Relaxed structures: I4/mmm WSi2(001) on Pmn21 Cu2MgSiSe4(010)

10 cells of WSi2(001) on 2 of Cu2MgSiSe4(010), with [100] along [001]; the film is strained by +1.4% and −1.2% in the plane and +0.1% along its normal. The learned potential PET-MAD placed the film on the substrate, for up to three pairs of terminations. DFT then relaxed up to 6 Å on each side of the interface, with the rest of the substrate held and the rest of the film rigid, and the same atoms of each slab alone.

The interface (32 Cu, 16 Mg, 64 Se, 76 Si and 30 W atoms), relaxed in r2SCAN+rVV10:
218
Lattice="6.4949 0 0 0 15.832 0 0 0 50.4" pbc="T T F"
Se 0.754 1.826 6.526
Se 0.754 6.089 6.527
Se 0.754 9.742 6.526
Se 0.754 14.005 6.527
Cu 2.919 1.978 7.345
Cu 2.916 5.929 7.349
Cu 2.919 9.895 7.345
Cu 2.916 13.845 7.349
Se 4.203 7.912 7.494
Se 4.203 15.828 7.494
Si 0.026 0 7.686
Si 0.026 7.916 7.686
Mg 0.155 3.958 7.864
Mg 0.155 11.874 7.864
Se 4.016 3.956 7.97
Se 4.016 11.872 7.97
Se 0.713 0.002 9.894
Mg 3.303 -0.001 9.919
Se 0.713 7.918 9.894
Mg 3.303 7.915 9.919
Si 3.295 3.958 10.143
Si 3.295 11.874 10.143
Se 1.009 3.958 10.276
Se 1.009 11.874 10.276
Cu 6.491 1.954 11.091
Cu 6.491 5.962 11.091
Cu 6.491 9.87 11.091
Cu 6.491 13.878 11.091
Se 4.105 2.12 11.228
Se 4.105 5.796 11.228
Se 4.105 10.036 11.228
Se 4.105 13.712 11.228
Se 0.858 1.838 13.362
Se 0.858 6.078 13.362
Se 0.858 9.754 13.362
Se 0.858 13.994 13.362
Cu 3.244 2.004 13.499
Cu 3.244 5.912 13.499
Cu 3.244 9.92 13.499
Cu 3.244 13.828 13.499
Se 4.258 0 14.35
Se 4.258 7.916 14.35
Si 0.057 0 14.48
Si 0.057 7.916 14.48
Mg 0.078 3.958 14.633
Mg 0.078 11.874 14.633
Se 3.992 3.958 14.688
Se 3.992 11.874 14.688
Se 0.745 0 16.665
Mg 3.325 0 16.72
Se 0.745 7.916 16.665
Mg 3.325 7.916 16.72
Si 3.304 3.958 16.873
Si 3.304 11.874 16.873
Se 1.01 3.958 17.003
Se 1.01 11.874 17.003
Cu 6.491 1.954 17.854
Cu 6.491 5.962 17.854
Cu 6.491 9.87 17.854
Cu 6.491 13.878 17.854
Se 4.105 2.12 17.991
Se 4.105 5.796 17.991
Se 4.105 10.036 17.991
Se 4.105 13.712 17.991
Se 0.858 1.838 20.125
Se 0.858 6.078 20.125
Se 0.858 9.754 20.125
Se 0.858 13.994 20.125
Cu 3.244 2.004 20.262
Cu 3.244 5.912 20.262
Cu 3.244 9.92 20.262
Cu 3.244 13.828 20.262
Se 4.258 0 21.113
Se 4.258 7.916 21.113
Si 0.057 0 21.243
Si 0.057 7.916 21.243
Mg 0.078 3.958 21.396
Mg 0.078 11.874 21.396
Se 3.992 3.958 21.451
Se 3.992 11.874 21.451
Se 0.745 0 23.428
Se 0.745 7.916 23.428
Mg 3.325 0 23.483
Mg 3.325 7.916 23.483
Si 3.304 3.958 23.636
Si 3.304 11.874 23.636
Se 1.01 3.958 23.766
Se 1.01 11.874 23.766
Cu 6.491 1.954 24.617
Cu 6.491 5.962 24.617
Cu 6.491 9.87 24.617
Cu 6.491 13.878 24.617
Se 4.105 2.12 24.754
Se 4.105 5.796 24.754
Se 4.105 10.036 24.754
Se 4.105 13.712 24.754
Se 0.87 1.863 26.835
Se 0.87 13.964 26.835
Se 0.858 6.117 26.923
Se 0.858 9.71 26.924
Cu 3.225 2.03 26.988
Cu 3.225 13.798 26.988
Cu 3.263 6.074 27.052
Cu 3.263 9.754 27.051
Se 4.291 15.83 27.627
Si 0.069 15.829 27.883
Mg 0.106 3.959 28.146
Se 4.01 3.969 28.098
Si 0.073 7.913 28.148
Mg 0.106 11.867 28.146
Se 4.01 11.86 28.098
Se 4.253 7.914 28.268
Mg 3.22 15.829 29.895
Se 0.725 15.829 30.059
Si 3.322 3.733 30.247
Si 3.324 12.093 30.248
Se 0.847 7.913 30.381
Se 1.087 4 30.505
Se 1.088 11.826 30.505
Mg 3.454 7.914 30.909
Se 4.29 1.859 31.239
Se 4.29 13.967 31.239
Cu 0.254 1.941 31.356
Se 4.326 5.419 31.392
Se 4.329 10.408 31.392
Cu 0.254 13.885 31.357
Cu 0.154 6.266 32.162
Cu 0.163 9.567 32.16
Si 0.823 1.507 33.516
Si 0.823 14.322 33.516
Si 4.088 7.914 33.581
Si 3.991 1.622 33.688
Si 0.784 4.637 33.687
Si 4.048 4.75 33.722
Si 0.814 7.914 33.718
Si 4.048 11.078 33.722
Si 0.785 11.192 33.689
Si 3.991 14.206 33.688
W 2.428 3.169 34.948
W 5.686 6.33 34.923
W 5.686 9.499 34.923
W 2.428 12.659 34.948
W 2.416 15.83 34.908
W 5.601 15.83 34.929
W 5.644 3.149 34.953
W 2.427 6.331 34.981
W 2.427 9.497 34.981
W 5.643 12.679 34.953
Si 0.788 1.569 36.172
Si 4.024 1.576 36.233
Si 4.049 4.742 36.246
Si 0.792 4.751 36.212
Si 0.803 7.914 36.231
Si 4.058 7.914 36.195
Si 0.793 11.077 36.212
Si 4.049 11.086 36.246
Si 0.788 14.259 36.172
Si 4.024 14.253 36.233
Si 2.407 3.162 37.513
Si 5.666 3.16 37.512
Si 2.424 6.336 37.515
Si 5.66 6.337 37.515
Si 2.424 9.492 37.515
Si 5.66 9.492 37.515
Si 2.407 12.666 37.513
Si 5.666 12.668 37.512
Si 2.399 15.83 37.511
Si 5.663 15.83 37.509
W 0.79 1.581 38.824
W 4.038 1.581 38.824
W 0.79 4.748 38.824
W 4.038 4.748 38.824
W 0.79 7.914 38.824
W 4.038 7.914 38.824
W 0.79 11.081 38.824
W 4.038 11.081 38.824
W 0.79 14.247 38.824
W 4.038 14.247 38.824
Si 2.415 3.164 40.112
Si 5.663 3.164 40.112
Si 2.415 6.33 40.112
Si 5.663 6.33 40.112
Si 2.415 9.496 40.112
Si 5.663 9.496 40.112
Si 2.415 12.663 40.112
Si 5.663 12.663 40.112
Si 2.415 15.829 40.112
Si 5.663 15.829 40.112
Si 0.793 1.581 41.417
Si 4.041 1.581 41.417
Si 0.793 4.747 41.417
Si 4.041 4.747 41.417
Si 0.793 7.913 41.417
Si 4.041 7.913 41.417
Si 0.793 11.08 41.417
Si 4.041 11.08 41.417
Si 0.793 14.246 41.417
Si 4.041 14.246 41.417
W 2.416 -0.001 42.666
W 5.663 -0.001 42.666
W 2.416 3.165 42.666
W 5.663 3.165 42.666
W 2.416 6.332 42.666
W 5.663 6.332 42.666
W 2.416 9.498 42.666
W 5.663 9.498 42.666
W 2.416 12.664 42.666
W 5.663 12.664 42.666
Si 0.795 1.581 43.942
Si 4.042 1.581 43.942
Si 0.795 4.747 43.942
Si 4.042 4.747 43.942
Si 0.795 7.914 43.942
Si 4.042 7.914 43.942
Si 0.795 11.08 43.942
Si 4.042 11.08 43.942
Si 0.795 14.246 43.942
Si 4.042 14.246 43.942

The strained slab of I4/mmm WSi2(001) alone (60 Si and 30 W atoms), relaxed in r2SCAN+rVV10:
90
Lattice="6.4949 0 0 0 15.832 0 0 0 24" pbc="T T F"
Si 0.801 1.583 6.87
Si 4.049 1.583 6.87
Si 0.801 4.749 6.87
Si 4.049 4.749 6.87
Si 0.801 7.916 6.87
Si 4.049 7.916 6.87
Si 0.801 11.082 6.87
Si 4.049 11.082 6.87
Si 0.801 14.248 6.87
Si 4.049 14.248 6.87
W 2.425 0 8.128
W 5.672 0 8.128
W 2.425 3.166 8.128
W 5.672 3.166 8.128
W 2.425 6.332 8.128
W 5.672 6.332 8.128
W 2.425 9.499 8.128
W 5.672 9.499 8.128
W 2.425 12.665 8.128
W 5.672 12.665 8.128
Si 0.801 1.583 9.395
Si 4.049 1.583 9.395
Si 0.801 4.749 9.395
Si 4.049 4.749 9.395
Si 0.801 7.916 9.395
Si 4.049 7.916 9.395
Si 0.801 11.082 9.395
Si 4.049 11.082 9.395
Si 0.801 14.249 9.395
Si 4.049 14.249 9.395
Si 2.425 0.001 10.688
Si 5.672 0.001 10.688
Si 2.425 3.167 10.688
Si 5.672 3.167 10.688
Si 2.425 6.333 10.689
Si 5.672 6.333 10.688
Si 2.425 9.5 10.689
Si 5.672 9.5 10.688
Si 2.425 12.666 10.689
Si 5.672 12.666 10.688
W 0.801 1.584 12
W 4.048 1.584 12
W 0.801 4.75 12
W 4.048 4.75 12
W 0.801 7.917 12
W 4.048 7.917 12
W 0.801 11.083 12
W 4.048 11.083 12
W 0.801 14.25 12
W 4.048 14.25 12
Si 2.426 0 13.288
Si 5.673 0 13.288
Si 2.426 3.166 13.288
Si 5.673 3.166 13.288
Si 2.426 6.333 13.288
Si 5.673 6.333 13.288
Si 2.426 9.499 13.288
Si 5.673 9.499 13.288
Si 2.426 12.665 13.288
Si 5.673 12.665 13.288
Si 0.804 1.583 14.592
Si 4.051 1.583 14.592
Si 0.804 4.75 14.592
Si 4.051 4.75 14.592
Si 0.804 7.916 14.592
Si 4.051 7.916 14.592
Si 0.804 11.082 14.592
Si 4.051 11.082 14.592
Si 0.804 14.249 14.592
Si 4.051 14.249 14.592
W 2.426 0.001 15.842
W 5.674 0.001 15.842
W 2.426 3.168 15.842
W 5.674 3.168 15.842
W 2.426 6.334 15.842
W 5.674 6.334 15.842
W 2.426 9.501 15.842
W 5.674 9.501 15.842
W 2.426 12.667 15.842
W 5.674 12.667 15.842
Si 0.805 1.583 17.118
Si 4.053 1.583 17.118
Si 0.805 4.75 17.118
Si 4.053 4.75 17.118
Si 0.805 7.916 17.118
Si 4.053 7.916 17.118
Si 0.805 11.083 17.118
Si 4.053 11.083 17.118
Si 0.805 14.249 17.118
Si 4.053 14.249 17.118
